Relaxed crystal structures

Pd5Cu2Ga (Pbam), relaxed in r2SCAN:
{"group": "Pbam", "cell": {"a": 5.309, "b": 10.304, "c": 4.084}, "sites": [["Pd", "2a", 0, 0, 0], ["Pd", "4g", 0.1011, 0.2625, 0], ["Pd", "4h", 0.1786, 0.611, 0.5], ["Cu", "4h", 0.1696, 0.8656, 0.5], ["Ga", "2c", 0, 0.5, 0]]}

Pd5GaBr2 (I4/mmm), relaxed in r2SCAN:
{"group": "I4/mmm", "cell": {"a": 4.012, "c": 19.337}, "sites": [["Ga", "2a", 0, 0, 0], ["Pd", "2b", 0, 0, 0.5], ["Pd", "8g", 0, 0.5, 0.0915], ["Br", "4e", 0, 0, 0.3179]]}

Pd5GaSe (P4/mmm), relaxed in r2SCAN:
{"group": "P4/mmm", "cell": {"a": 3.999, "c": 6.936}, "sites": [["Ga", "1c", 0.5, 0.5, 0], ["Pd", "1a", 0, 0, 0], ["Pd", "4i", 0, 0.5, 0.2666], ["Se", "1b", 0, 0, 0.5]]}

Pd6Ga2O9 (F222), relaxed in r2SCAN:
{"group": "F222", "cell": {"a": 4.34, "b": 12.96, "c": 15.179}, "sites": [["Ga", "8f", 0, 0.3445, 0], ["O", "16k", 0.2574, 0.0845, 0.0761], ["O", "8h", 0.25, 0.25, 0.9346], ["Pd", "16k", 0.0042, 0.1679, 0.1622], ["Pd", "8g", 0, 0, 0.664], ["O", "8i", 0.25, 0.0861, 0.25], ["O", "4d", 0.25, 0.25, 0.75]]}

Pd7Ga2O10 (C2/m), relaxed in r2SCAN:
{"group": "C2/m", "cell": {"a": 28.949, "b": 3.107, "c": 5.278, "beta": 95.69}, "sites": [["Pd", "2a", 0, 0, 0], ["Pd", "4i", 0.1068, 0, 0.0545], ["Pd", "4i", 0.5533, 0, 0.5275], ["Pd", "4i", 0.6597, 0, 0.5767], ["O", "4i", 0.0536, 0, 0.2785], ["O", "4i", 0.0531, 0, 0.7763], ["O", "4i", 0.161, 0, 0.3263], ["O", "4i", 0.16, 0, 0.8324], ["Ga", "4i", 0.2122, 0, 0.094], ["O", "4i", 0.7417, 0, 0.1916]]}

Pd6Ga2S9 (F222), relaxed in r2SCAN:
{"group": "F222", "cell": {"a": 5.039, "b": 15.086, "c": 17.471}, "sites": [["Ga", "8f", 0, 0.3453, 0], ["S", "16k", 0.2313, 0.0757, 0.0761], ["S", "8h", 0.25, 0.25, 0.9249], ["Pd", "16k", 0.0082, 0.1679, 0.164], ["Pd", "8g", 0, 0, 0.6649], ["S", "8i", 0.25, 0.084, 0.25], ["S", "4d", 0.25, 0.25, 0.75]]}

Pd7Ga2O10 (Imm2), no spin, relaxed in r2SCAN:
{"group": "Imm2", "cell": {"a": 28.397, "b": 3.087, "c": 5.215}, "sites": [["Pd", "2a", 0, 0, 0], ["Pd", "4c", 0.1095, 0, 0.9991], ["Pd", "4c", 0.5545, 0, 0.9997], ["Pd", "4c", 0.6625, 0, 0.9897], ["O", "4c", 0.0547, 0, 0.2491], ["O", "4c", 0.0545, 0, 0.7502], ["O", "4c", 0.1641, 0, 0.2385], ["O", "4c", 0.1643, 0, 0.7512], ["Ga", "4c", 0.2197, 0, 0.9632], ["O", "4c", 0.7445, 0, 0.6044]]}

Pd5Ga2O8 (C2/m), relaxed in r2SCAN:
{"group": "C2/m", "cell": {"a": 39.277, "b": 3.059, "c": 5.984, "beta": 101.5}, "sites": [["Pd", "2a", 0, 0, 0], ["Pd", "4i", 0.0706, 0, 0.3268], ["Pd", "4i", 0.1411, 0, 0.6438], ["Pd", "2d", 0, 0.5, 0.5], ["Pd", "4i", 0.5708, 0, 0.8282], ["Pd", "4i", 0.6422, 0, 0.1428], ["O", "4i", 0.019, 0, 0.3393], ["O", "4i", 0.0516, 0, 0.9885], ["O", "4i", 0.0901, 0, 0.6687], ["O", "4i", 0.1214, 0, 0.302], ["O", "4i", 0.1656, 0, 0.9917], ["O", "4i", 0.1856, 0, 0.5353], ["Ga", "4i", 0.2186, 0, 0.077], ["Ga", "4i", 0.711, 0, 0.566], ["O", "4i", 0.7258, 0, 0.8807], ["O", "4i", 0.7279, 0, 0.3002]]}

Pd7Ga2O10 (P2/m), relaxed in r2SCAN:
{"group": "P2/m", "cell": {"a": 24.197, "b": 3.031, "c": 6.248, "beta": 96.44}, "sites": [["Pd", "1a", 0, 0, 0], ["Pd", "2m", 0.1097, 0, 0.2955], ["Pd", "2m", 0.2195, 0, 0.592], ["Pd", "2m", 0.3299, 0, 0.8918], ["Pd", "1f", 0, 0.5, 0.5], ["Pd", "2n", 0.1096, 0.5, 0.795], ["Pd", "2n", 0.2191, 0.5, 0.0902], ["Pd", "2n", 0.3269, 0.5, 0.3868], ["O", "2m", 0.0268, 0, 0.3214], ["O", "2m", 0.0828, 0, 0.9738], ["O", "2m", 0.1365, 0, 0.6168], ["O", "2m", 0.1925, 0, 0.2695], ["O", "2m", 0.2464, 0, 0.9124], ["O", "2m", 0.3024, 0, 0.5686], ["O", "2m", 0.3549, 0, 0.2061], ["O", "2m", 0.4151, 0, 0.897], ["O", "2m", 0.4364, 0, 0.5241], ["O", "2n", 0.4807, 0.5, 0.2032], ["Ga", "2m", 0.4377, 0, 0.2205], ["Ga", "2n", 0.4415, 0.5, 0.7139]]}

Pd6Ga2O9 (P2/m), relaxed in r2SCAN:
{"group": "P2/m", "cell": {"a": 21.823, "b": 3.028, "c": 6.256, "beta": 101.23}, "sites": [["Pd", "2m", 0.0617, 0, 0.1657], ["Pd", "2m", 0.185, 0, 0.4983], ["Pd", "2m", 0.309, 0, 0.8345], ["Pd", "2n", 0.0616, 0.5, 0.6656], ["Pd", "2n", 0.1846, 0.5, 0.9965], ["Pd", "2n", 0.3054, 0.5, 0.3283], ["O", "2m", 0.0314, 0, 0.8354], ["O", "2m", 0.0918, 0, 0.4958], ["O", "2m", 0.1547, 0, 0.1671], ["O", "2m", 0.2152, 0, 0.8273], ["O", "2m", 0.2781, 0, 0.5023], ["O", "2m", 0.3369, 0, 0.1567], ["O", "2m", 0.4047, 0, 0.8684], ["O", "2m", 0.4283, 0, 0.502], ["O", "2n", 0.4784, 0.5, 0.1969], ["Ga", "2m", 0.43, 0, 0.1992], ["Ga", "2n", 0.4343, 0.5, 0.6934]]}

Pd5Ga2O8 (C2/m), relaxed in r2SCAN:
{"group": "C2/m", "cell": {"a": 22.841, "b": 3.121, "c": 5.254, "beta": 97.33}, "sites": [["Pd", "2d", 0, 0.5, 0.5], ["Pd", "4i", 0.068, 0, 0.0345], ["Pd", "4i", 0.6353, 0, 0.5645], ["O", "4i", 0.0006, 0, 0.2515], ["O", "4i", 0.1372, 0, 0.3147], ["O", "4i", 0.1357, 0, 0.8198], ["Ga", "4i", 0.2022, 0, 0.0901], ["O", "4i", 0.7396, 0, 0.1906]]}
